Relaxed structures from a DFT study of an O vacancy near the interface of Al2O3 on cation-terminated In0.5Ga0.5As(001)

They can include metastable forms and reference structures, such as a clean host or a free molecule. Learned potentials proposed many of the starting structures, and made any amorphous part.

A periodic cell (Al58As48Ga28H2In28O97), relaxed in r2SCAN:
261
Lattice="11.849 0 0 0 11.7451 0 0.4268 0.5867 31.418" pbc="T T T"
In 0.457 0.07 0.038
In 6.562 5.095 0.033
Ga 9.169 3.038 0.098
O 7.468 10.413 0.165
In 5.992 0.135 0.334
In 0.13 5.861 0.414
Ga 2.718 3.345 0.497
Ga 2.958 9.136 0.833
Ga 8.724 9.203 0.794
As 7.563 1.82 1.595
As 4.164 4.974 1.66
As 7.395 7.382 1.691
As 10.415 10.693 1.712
As 10.176 4.604 1.76
As 1.57 1.634 1.855
As 1.539 7.497 1.882
As 4.396 10.65 1.997
In 5.808 3.368 2.971
Ga 8.894 0.292 3.135
In 11.803 3.141 3.248
Ga 8.785 6.138 3.244
In 11.791 9.125 3.248
In 6.011 8.958 3.254
Ga 2.944 0.321 3.397
Ga 2.903 6.059 3.387
As 10.187 1.719 4.714
As 4.402 1.827 4.672
As 7.458 4.612 4.66
As 4.288 7.621 4.736
As 10.233 7.579 4.685
As 7.563 10.544 4.66
As 1.52 4.603 4.789
As 1.596 10.51 4.756
In 5.955 0.279 6.115
In 5.92 6.133 6.146
Ga 8.892 9.076 6.142
In 11.827 0.267 6.167
Ga 2.984 3.192 6.182
Ga 8.835 3.188 6.157
In 11.813 6.137 6.203
Ga 2.973 9.076 6.216
As 1.611 1.723 7.635
As 4.339 4.669 7.642
As 10.21 4.653 7.639
As 7.527 7.609 7.621
As 10.252 10.524 7.639
As 4.353 10.57 7.628
As 7.52 1.718 7.658
As 1.598 7.602 7.655
Ga 2.982 0.269 9.093
Ga 8.907 0.254 9.097
In 5.943 3.215 9.112
In 11.854 3.203 9.086
Ga 2.979 6.134 9.086
Ga 8.885 6.142 9.089
In 5.934 9.083 9.089
In 11.849 9.071 9.112
As 4.346 1.739 10.569
As 10.283 1.716 10.576
As 1.6 4.697 10.553
As 7.549 4.692 10.583
As 4.359 7.578 10.563
As 10.273 7.574 10.579
As 7.55 10.529 10.57
As 1.605 10.551 10.56
In 5.999 0.309 12.019
Ga 2.975 3.233 11.981
Ga 8.942 3.229 12.009
Ga 2.957 9.043 11.965
Ga 8.906 9.041 12.017
In 11.882 0.26 12.069
In 11.887 6.144 12.08
In 5.982 6.161 12.074
As 4.354 10.508 13.356
As 1.612 1.823 13.477
As 7.591 1.81 13.493
As 4.361 4.657 13.479
As 1.624 7.644 13.549
As 10.262 10.486 13.493
As 10.318 4.638 13.552
As 7.608 7.591 13.577
Ga 3.037 0.283 14.733
Ga 8.964 0.303 14.889
Ga 3.019 6.126 14.922
In 5.957 9.153 14.886
In 5.932 3.206 14.987
In 11.769 9.002 15.047
In 11.907 3.223 15.098
Ga 8.974 6.067 15.051
As 1.573 10.712 16.191
As 4.478 1.475 16.318
As 7.445 10.766 16.309
As 4.478 7.568 16.365
As 10.354 1.589 16.501
As 7.604 4.549 16.521
As 1.757 4.708 16.484
As 10.346 7.442 16.666
Ga 2.882 9.066 17.368
Ga 8.747 9.121 17.498
Ga 3.082 2.923 17.623
In 6.397 6.465 17.786
In 0.432 0.507 18.013
Ga 8.868 2.853 17.98
O 1.523 7.997 18.121
In 6.09 0.417 18.249
In 0.452 6.197 18.255
O 7.372 8.172 18.4
O 1.656 2.122 18.601
O 7.858 1.519 18.914
O 4.356 3.341 18.953
H 9.634 3.739 19.003
O 2.807 10.041 19.053
O 8.757 10.169 19.136
O 3.471 6.061 19.51
Al 1.357 8.988 19.544
O 4.356 0.717 19.588
O 0.798 4.648 19.736
O 5.728 10.247 19.678
Al 4.642 4.845 19.783
O 6.14 5.829 19.803
Al 7.226 9.314 19.758
O 11.502 9.337 19.803
O 11.702 11.76 19.957
Al 1.206 2.981 20.069
Al 10.217 10.655 20.114
Al 4.049 10.799 20.104
O 11.812 6.971 20.452
Al 4.4 2.256 20.57
Al 8.06 1.49 20.722
O 11.508 2.526 20.795
O 6.313 2.209 20.903
O 2.298 8.328 20.899
Al 3.181 6.85 20.986
O 9.618 0.512 21.093
O 2.648 2.975 21.11
Al 0.548 5.541 21.211
O 7.256 8.227 21.205
Al 11.034 8.347 21.307
O 4.819 4.05 21.387
Al 6.268 6.727 21.355
O 9.639 9.571 21.438
O 8.616 3.115 21.491
Al 11.468 0.868 21.6
O 3.218 10.639 21.759
Al 10.351 3.316 21.92
Al 6.758 3.699 21.899
O 7.397 11.933 21.9
O 2.198 5.696 21.968
O 4.632 7.007 22.004
O 4.345 1.202 22.161
O 11.063 4.926 22.211
O 7.014 5.45 22.35
O 1.288 0.961 22.363
Al 3.152 4.14 22.447
Al 2.18 9.274 22.393
O 9.951 7.4 22.493
Al 8.544 8.565 22.497
O 0.37 9.065 22.474
Al 6.033 1.106 22.568
Al 9.015 11.499 22.786
Al 2.902 12.117 22.803
O 10.891 11.474 23.016
O 11.065 2.354 23.235
O 6.577 2.705 23.355
Al 10.415 6.028 23.475
O 1.694 3.794 23.644
O 2.851 8.111 23.585
O 4.238 4.875 23.692
O 8.552 9.971 23.685
Al 1.098 2.105 23.762
Al 3.897 6.671 23.798
O 7.65 7.674 23.85
Al 11.834 10.24 23.75
O 8.892 1.167 23.948
Al 7.489 5.947 23.998
O 1.808 10.406 23.972
O 9.093 5.124 24.201
O 2.85 1.346 24.326
O 6.226 12.184 24.326
O 11.847 6.361 24.485
Al 7.381 1.771 24.587
Al 1.295 5.122 24.796
Al 10.388 1.677 24.873
O 5.209 6.886 24.94
Al 2.383 9.067 25
Al 8.189 8.921 25.093
O 12.164 1.466 25.207
O 11.095 9.536 25.182
Al 5.099 4.877 25.277
O 6.9 4.867 25.254
O 2.741 5.944 25.364
O 9.563 7.506 25.594
O 6.396 9.513 25.627
Al 8.638 4.102 25.688
Al 11.492 7.776 25.721
Al 3.727 1.605 25.841
O 10.329 3.331 25.78
Al 6.048 11.242 25.795
O 4.659 3.183 25.959
O 7.888 2.493 26.069
O 3.708 9.037 26.063
Al 5.305 8.185 26.193
O 1.315 8.343 26.173
O 9.838 12.19 26.245
O 1.095 4.372 26.388
O 4.614 11.952 26.503
Al 10.436 10.491 26.642
O 8.745 9.675 26.675
Al 0.816 1.095 26.822
O 12.204 11.196 26.995
O 2.453 1.599 27.105
Al 11.484 3.68 27.13
Al 2.716 5.201 27.099
O 4.699 5.462 27.064
Al 9.542 6.599 27.096
O 6.828 7.404 27.079
O 8.944 4.977 27.238
O 11.295 6.669 27.183
O 6.958 11.977 27.151
Al 8.519 1.083 27.34
Al 2.711 8.291 27.504
Al 4.951 3.723 27.727
Al 7.854 8.669 27.834
O 11.626 2.073 27.883
O 4.535 8.096 28.023
Al 6.009 6.168 28.119
O 2.115 6.617 28.08
O 11.013 9.392 28.125
O 3.191 3.893 28.238
Al 5.454 0.533 28.3
O 6.561 4.45 28.353
O 4.958 2.194 28.502
O 9.023 2.43 28.455
O 9.048 7.535 28.495
Al 8.291 4.016 28.65
Al 0.441 6.275 28.566
O 2.069 9.598 28.636
Al 0.486 10.46 28.563
O 11.857 4.551 28.731
Al 3.126 2.034 28.756
O 9.198 11.793 28.815
O 6.931 9.481 29.068
O 3.789 11.935 29.076
Al 10.51 1.331 29.176
Al 10.332 8.371 29.397
Al 5.461 8.491 29.512
O 11.794 11.753 29.65
O 6.057 6.856 29.739
Al 3.161 10.491 29.732
O 6.532 12.012 29.711
Al 7.998 10.858 29.818
O 1.793 2.141 29.917
O 11.643 7.247 29.911
Al 0.65 3.471 30.024
O 8.869 4.609 30.159
O 9.431 9.452 30.38
O 4.313 9.362 30.51
O 10.973 2.551 30.564
H 4.098 3.276 30.851
O 1.49 4.67 31.066
O 2.218 10.765 31.182

A periodic cell (Al58As48Ga28H2In28O97, charge +1, net moment 1 μB), relaxed in r2SCAN:
261
Lattice="11.849 0 0 0 11.7451 0 0.4268 0.5867 31.418" pbc="T T T"
In 0.428 0.085 0.034
Ga 9.098 3.042 0.113
In 6.583 5.327 0.086
O 7.424 10.407 0.163
In 5.959 0.142 0.344
Ga 2.69 3.286 0.409
In 0.125 5.877 0.386
Ga 8.732 9.239 0.751
Ga 2.939 9.197 0.869
As 7.568 1.78 1.614
As 4.247 4.831 1.593
As 10.184 4.602 1.735
As 7.481 7.394 1.723
As 10.427 10.681 1.712
As 1.574 1.631 1.844
As 1.577 7.48 1.853
As 4.395 10.674 2.034
In 5.849 3.291 3.034
Ga 8.931 0.281 3.153
In 11.82 3.146 3.233
In 11.814 9.095 3.242
Ga 3.011 6.067 3.307
Ga 8.842 6.1 3.271
In 6.008 8.963 3.252
Ga 2.942 0.335 3.417
As 7.594 10.524 4.643
As 10.218 1.721 4.709
As 4.412 1.803 4.705
As 1.599 4.608 4.709
As 7.483 4.6 4.668
As 4.327 7.601 4.726
As 10.268 7.561 4.689
As 1.602 10.5 4.746
In 5.985 0.249 6.126
Ga 8.921 9.062 6.144
In 11.846 0.258 6.174
Ga 3.003 3.2 6.181
Ga 8.865 3.178 6.166
In 5.952 6.121 6.162
In 11.882 6.113 6.173
Ga 2.986 9.064 6.204
As 1.631 1.724 7.622
As 10.258 4.645 7.615
As 4.359 4.664 7.641
As 1.625 7.591 7.645
As 7.554 7.606 7.617
As 4.372 10.546 7.618
As 10.271 10.516 7.634
As 7.545 1.707 7.651
Ga 8.927 0.244 9.101
Ga 3.004 0.262 9.082
In 5.963 3.203 9.11
In 11.876 3.192 9.092
Ga 3.003 6.13 9.091
Ga 8.926 6.135 9.074
In 5.955 9.071 9.096
In 11.871 9.061 9.106
As 1.621 4.691 10.548
As 1.625 10.546 10.545
As 4.364 1.728 10.559
As 10.302 1.706 10.572
As 7.576 4.688 10.56
As 4.38 7.568 10.564
As 10.297 7.566 10.571
As 7.568 10.523 10.567
In 6.015 0.302 12.018
Ga 2.994 3.225 11.979
Ga 8.958 3.225 12.002
Ga 2.975 9.04 11.959
Ga 8.926 9.032 12.015
In 11.903 0.252 12.066
In 6.01 6.147 12.07
In 11.908 6.137 12.078
As 4.368 10.503 13.349
As 1.629 1.818 13.472
As 7.603 1.809 13.482
As 10.332 4.635 13.54
As 4.38 4.651 13.473
As 1.64 7.644 13.54
As 10.281 10.479 13.485
As 7.626 7.586 13.572
Ga 3.052 0.276 14.729
Ga 8.974 0.296 14.874
Ga 3.035 6.126 14.914
In 5.968 9.146 14.882
In 5.946 3.199 14.989
Ga 8.995 6.064 15.048
In 11.786 8.998 15.047
In 11.916 3.22 15.091
As 1.591 10.706 16.191
As 4.484 1.473 16.316
As 7.452 10.766 16.297
As 4.484 7.567 16.364
As 10.358 1.585 16.483
As 7.624 4.544 16.512
As 1.76 4.714 16.472
As 10.364 7.44 16.667
Ga 2.896 9.068 17.384
Ga 8.757 9.122 17.486
Ga 3.075 2.925 17.606
In 6.415 6.464 17.766
In 0.433 0.506 17.993
Ga 8.879 2.844 17.974
O 1.536 8.009 18.146
In 6.094 0.414 18.247
In 0.479 6.205 18.263
O 7.381 8.174 18.389
O 1.637 2.137 18.581
O 7.863 1.516 18.91
O 4.346 3.348 18.932
H 9.65 3.723 18.997
O 2.823 10.046 19.069
O 8.764 10.175 19.12
O 3.417 6.051 19.491
O 4.359 0.724 19.592
Al 1.373 9.004 19.569
Al 7.232 9.318 19.744
O 5.738 10.26 19.675
O 0.769 4.658 19.75
Al 4.616 4.858 19.76
O 6.11 5.844 19.779
O 11.523 9.357 19.824
O 11.688 11.782 19.936
Al 1.184 2.987 20.053
Al 10.219 10.659 20.102
Al 4.059 10.808 20.118
Al 4.399 2.275 20.549
O 11.827 6.993 20.477
Al 8.058 1.503 20.719
O 11.504 2.531 20.813
O 6.312 2.228 20.891
O 2.308 8.352 20.934
Al 3.15 6.851 20.964
O 9.618 0.52 21.102
O 2.628 2.967 21.087
Al 0.524 5.548 21.23
O 7.241 8.235 21.196
Al 6.245 6.736 21.332
Al 11.049 8.371 21.329
O 4.799 4.057 21.359
O 9.638 9.576 21.419
O 8.61 3.129 21.485
Al 11.465 0.863 21.59
O 3.227 10.66 21.788
Al 10.341 3.322 21.928
Al 6.752 3.722 21.88
O 7.394 11.96 21.908
O 2.187 5.705 21.988
O 4.602 6.977 21.972
O 4.339 1.249 22.159
O 11.034 4.94 22.231
O 6.991 5.471 22.341
O 1.275 0.956 22.373
Al 3.121 4.111 22.424
Al 2.201 9.286 22.445
O 9.945 7.424 22.495
Al 8.537 8.58 22.477
O 0.386 9.084 22.509
Al 6.028 1.141 22.557
Al 9.023 11.524 22.784
Al 2.908 12.158 22.792
O 10.901 11.48 23.029
O 11.042 2.371 23.256
O 6.573 2.741 23.343
Al 10.368 6.05 23.484
O 1.648 3.79 23.62
O 2.915 8.132 23.626
O 4.202 4.804 23.678
Al 3.842 6.599 23.738
O 8.579 9.993 23.662
Al 1.062 2.103 23.767
Al 11.857 10.258 23.789
O 7.652 7.707 23.853
O 8.877 1.179 23.962
Al 7.405 5.982 24.006
O 1.832 10.371 24.058
O 9.039 5.177 24.231
O 6.195 0.491 24.325
O 2.825 1.354 24.329
O 11.802 6.386 24.496
Al 7.365 1.805 24.577
Al 1.238 5.126 24.757
O 5.272 6.817 24.756
Al 10.358 1.706 24.888
Al 2.442 9.025 25.08
Al 8.256 8.959 25.067
O 12.132 1.496 25.23
Al 5.077 4.806 25.24
O 11.076 9.561 25.212
O 6.865 4.853 25.256
O 2.688 5.954 25.291
O 6.404 9.567 25.489
O 9.528 7.558 25.605
Al 8.582 4.136 25.705
Al 11.489 7.805 25.742
Al 3.697 1.59 25.846
O 10.274 3.365 25.794
Al 6.041 11.278 25.78
Al 5.415 8.158 25.885
O 4.635 3.16 25.961
O 7.847 2.513 26.076
O 1.324 8.35 26.229
O 3.788 8.839 26.186
O 9.804 12.233 26.28
O 1.046 4.382 26.364
O 4.576 11.921 26.5
O 8.693 9.715 26.683
Al 10.404 10.528 26.66
Al 0.779 1.117 26.841
Al 2.656 5.192 27.045
O 4.588 5.484 26.973
O 12.178 11.217 27.015
O 2.423 1.606 27.111
Al 11.436 3.698 27.122
Al 9.483 6.623 27.084
O 6.64 7.499 27.08
O 11.233 6.683 27.183
O 6.922 12.002 27.161
O 8.847 5.017 27.27
Al 8.465 1.155 27.352
Al 2.727 8.201 27.62
Al 4.895 3.765 27.718
Al 7.761 8.706 27.815
O 11.574 2.098 27.897
O 2.035 6.559 28.074
O 10.985 9.411 28.124
O 3.14 3.908 28.225
Al 5.695 6.348 28.185
Al 5.419 0.556 28.299
O 6.393 4.598 28.399
O 4.386 7.828 28.389
O 4.928 2.221 28.479
O 8.909 2.518 28.496
O 8.964 7.571 28.466
Al 12.219 6.273 28.56
Al 0.472 10.465 28.571
Al 8.117 4.1 28.68
O 11.774 4.561 28.729
O 2.065 9.594 28.673
Al 3.095 2.059 28.755
O 9.15 11.857 28.833
O 6.861 9.539 29.056
O 3.754 11.969 29.089
Al 10.461 1.36 29.185
Al 10.272 8.385 29.364
Al 5.447 8.537 29.636
O 11.757 11.768 29.655
O 6.492 12.056 29.723
O 6.187 6.947 29.834
Al 3.139 10.527 29.76
Al 7.95 10.898 29.807
O 1.743 2.159 29.912
O 11.57 7.25 29.903
Al 0.597 3.485 30.006
O 8.554 4.634 30.297
O 9.38 9.476 30.346
O 10.899 2.6 30.557
O 4.335 9.479 30.591
H 4.072 3.232 30.762
O 1.471 4.671 31.04
O 2.188 10.792 31.207

A periodic cell (Al58As48Ga28H2In28O97, charge +2), relaxed in r2SCAN:
261
Lattice="11.849 0 0 0 11.7451 0 0.4268 0.5867 31.418" pbc="T T T"
In 0.431 0.077 0.033
Ga 9.069 3.038 0.147
In 6.514 5.456 0.089
O 7.403 10.37 0.167
Ga 2.688 3.204 0.312
In 5.951 0.119 0.355
In 0.148 5.879 0.355
Ga 8.754 9.234 0.712
Ga 2.954 9.197 0.847
As 7.607 1.707 1.628
As 4.378 4.64 1.557
As 10.231 4.577 1.719
As 7.579 7.327 1.712
As 10.465 10.622 1.709
As 1.62 1.6 1.831
As 1.658 7.428 1.818
As 4.418 10.633 2.041
In 5.936 3.166 3.119
Ga 8.999 0.232 3.163
In 11.867 3.111 3.22
Ga 3.15 6.037 3.235
In 6.04 8.909 3.223
In 11.873 9.028 3.232
Ga 8.917 6.026 3.289
Ga 2.972 0.294 3.422
As 1.702 4.578 4.628
As 7.643 10.461 4.607
As 4.443 1.729 4.733
As 10.274 1.685 4.702
As 7.538 4.558 4.685
As 4.394 7.55 4.715
As 10.323 7.51 4.682
As 1.633 10.457 4.736
In 6.04 0.173 6.131
In 0.119 6.058 6.137
Ga 8.97 9.017 6.138
In 11.889 0.216 6.182
Ga 8.924 3.134 6.177
Ga 3.045 3.17 6.175
In 6.005 6.077 6.181
Ga 3.024 9.022 6.19
As 1.67 1.695 7.61
As 7.589 1.661 7.636
As 4.396 4.625 7.636
As 10.328 4.608 7.591
As 1.67 7.551 7.629
As 7.601 7.574 7.612
As 4.411 10.491 7.609
As 10.306 10.476 7.625
Ga 3.043 0.227 9.072
Ga 8.964 0.205 9.104
In 6.002 3.156 9.104
In 11.918 3.153 9.101
Ga 3.043 6.095 9.092
Ga 8.984 6.1 9.06
In 5.993 9.028 9.106
In 11.909 9.02 9.099
As 1.656 4.662 10.544
As 7.617 4.656 10.533
As 1.658 10.516 10.528
As 4.397 1.693 10.55
As 10.334 1.671 10.566
As 4.413 7.531 10.563
As 10.334 7.532 10.564
As 7.599 10.492 10.563
In 6.044 0.271 12.022
Ga 3.027 3.195 11.976
Ga 8.986 3.197 11.996
Ga 3.003 9.013 11.956
Ga 8.957 8.999 12.011
In 6.048 6.108 12.064
In 11.941 6.106 12.082
In 11.937 11.963 12.064
As 4.391 10.478 13.345
As 1.653 1.794 13.464
As 7.625 1.788 13.475
As 4.409 4.623 13.466
As 10.354 4.609 13.533
As 1.665 7.624 13.534
As 10.307 10.451 13.475
As 7.65 7.56 13.563
Ga 3.074 11.999 14.727
Ga 3.06 6.104 14.908
In 5.989 9.119 14.881
Ga 8.994 12.015 14.865
In 5.969 3.175 14.994
Ga 9.018 6.043 15.044
In 11.807 8.977 15.048
In 11.934 3.195 15.089
As 1.607 10.692 16.185
As 4.49 1.461 16.32
As 7.461 10.756 16.286
As 4.498 7.548 16.364
As 10.367 1.563 16.476
As 7.644 4.53 16.51
As 1.771 4.701 16.462
As 10.375 7.427 16.663
Ga 2.909 9.055 17.384
Ga 8.763 9.114 17.48
Ga 3.077 2.917 17.608
In 6.433 6.448 17.766
In 0.445 0.496 17.987
Ga 8.889 2.824 17.971
O 1.538 8.005 18.14
In 6.094 0.406 18.25
In 0.491 6.197 18.256
O 7.386 8.167 18.383
O 1.632 2.137 18.582
O 7.853 1.515 18.913
O 4.342 3.351 18.932
H 9.67 3.693 18.994
O 2.824 10.045 19.062
O 8.758 10.177 19.109
O 3.404 6.054 19.485
O 4.357 0.729 19.598
Al 1.367 9.005 19.559
O 0.756 4.661 19.75
Al 7.229 9.317 19.732
O 5.737 10.267 19.662
Al 4.605 4.864 19.758
O 6.103 5.846 19.779
O 11.518 9.364 19.813
O 11.678 11.788 19.929
Al 1.175 2.99 20.053
Al 10.21 10.662 20.093
Al 4.053 10.813 20.115
O 11.82 7 20.474
Al 4.392 2.282 20.551
Al 8.047 1.516 20.722
O 11.497 2.538 20.826
O 6.303 2.242 20.898
O 2.299 8.361 20.929
Al 3.137 6.857 20.955
O 9.607 0.529 21.101
O 2.618 2.974 21.086
Al 0.51 5.556 21.228
O 7.231 8.244 21.191
Al 6.235 6.745 21.328
Al 11.041 8.377 21.322
O 4.786 4.07 21.36
O 9.632 9.579 21.408
O 8.6 3.143 21.489
Al 11.457 0.863 21.576
O 3.215 10.675 21.784
Al 10.33 3.332 21.933
Al 6.743 3.739 21.881
O 7.385 11.986 21.924
O 2.175 5.715 21.986
O 4.59 6.987 21.964
O 4.327 1.267 22.169
O 11.018 4.954 22.233
O 6.98 5.489 22.35
O 1.258 0.97 22.38
Al 3.109 4.121 22.42
Al 2.19 9.299 22.436
O 9.933 7.437 22.498
Al 8.529 8.596 22.469
O 0.375 9.098 22.502
Al 6.017 1.166 22.566
Al 2.894 0.427 22.793
Al 9.013 11.554 22.789
O 10.89 11.503 23.029
O 11.023 2.409 23.282
O 6.562 2.768 23.352
Al 10.349 6.06 23.483
O 1.636 3.805 23.623
O 2.904 8.146 23.62
O 4.186 4.818 23.677
Al 3.832 6.613 23.721
O 8.574 10.015 23.652
Al 1.039 2.123 23.77
Al 11.845 10.274 23.778
O 7.639 7.732 23.856
O 8.866 1.2 23.984
Al 7.382 6.007 24.015
O 1.819 10.385 24.054
O 6.181 0.522 24.342
O 2.805 1.361 24.338
O 9.02 5.208 24.262
O 11.781 6.404 24.501
Al 7.353 1.834 24.587
O 5.263 6.834 24.742
Al 1.22 5.145 24.751
Al 10.34 1.747 24.903
Al 2.428 9.038 25.071
Al 8.252 8.988 25.056
O 12.113 1.546 25.25
Al 5.056 4.818 25.235
O 11.063 9.587 25.207
O 6.843 4.879 25.275
O 2.67 5.972 25.288
O 6.398 9.596 25.495
O 9.507 7.591 25.616
Al 8.549 4.169 25.737
Al 11.469 7.828 25.736
Al 3.681 1.602 25.848
O 10.24 3.4 25.829
Al 6.035 11.306 25.794
Al 5.405 8.184 25.858
O 4.612 3.177 25.965
O 7.822 2.54 26.096
O 1.309 8.37 26.228
O 3.776 8.852 26.18
O 9.79 0.535 26.312
O 1.025 4.41 26.37
O 4.567 11.941 26.52
Al 10.392 10.563 26.646
O 8.684 9.754 26.676
Al 0.763 1.151 26.851
Al 2.636 5.212 27.035
O 4.562 5.504 26.964
O 12.162 11.251 27.013
O 2.409 1.624 27.122
Al 11.419 3.728 27.129
Al 9.458 6.643 27.084
O 6.611 7.527 27.081
O 11.208 6.705 27.183
O 6.913 12.028 27.183
O 8.799 5.05 27.322
Al 8.442 1.209 27.374
Al 2.707 8.22 27.606
Al 4.865 3.789 27.715
Al 7.748 8.736 27.79
O 11.561 2.134 27.925
O 2.02 6.579 28.073
O 10.978 9.434 28.109
O 3.115 3.93 28.23
Al 5.651 6.381 28.171
Al 5.406 0.582 28.304
O 6.336 4.642 28.433
O 4.361 7.841 28.393
O 4.919 2.248 28.481
Al 12.205 6.297 28.547
O 8.942 7.598 28.464
O 8.853 2.578 28.553
Al 0.46 10.487 28.559
Al 8.046 4.15 28.739
O 11.747 4.592 28.741
O 2.053 9.619 28.664
Al 3.084 2.078 28.759
O 9.13 11.907 28.859
O 6.852 9.568 29.038
O 3.739 12.002 29.106
Al 10.449 1.381 29.202
Al 10.267 8.404 29.338
Al 5.435 8.583 29.602
Al 3.124 10.55 29.75
O 11.747 11.786 29.659
O 6.474 12.07 29.738
O 6.166 6.988 29.832
Al 7.936 10.917 29.801
O 1.73 2.174 29.926
O 11.559 7.268 29.899
Al 0.575 3.496 29.993
O 9.378 9.5 30.315
O 8.337 4.66 30.446
O 10.865 2.637 30.563
O 4.337 9.514 30.572
H 4.093 3.196 30.669
O 1.488 4.66 31.03
O 2.182 10.785 31.211
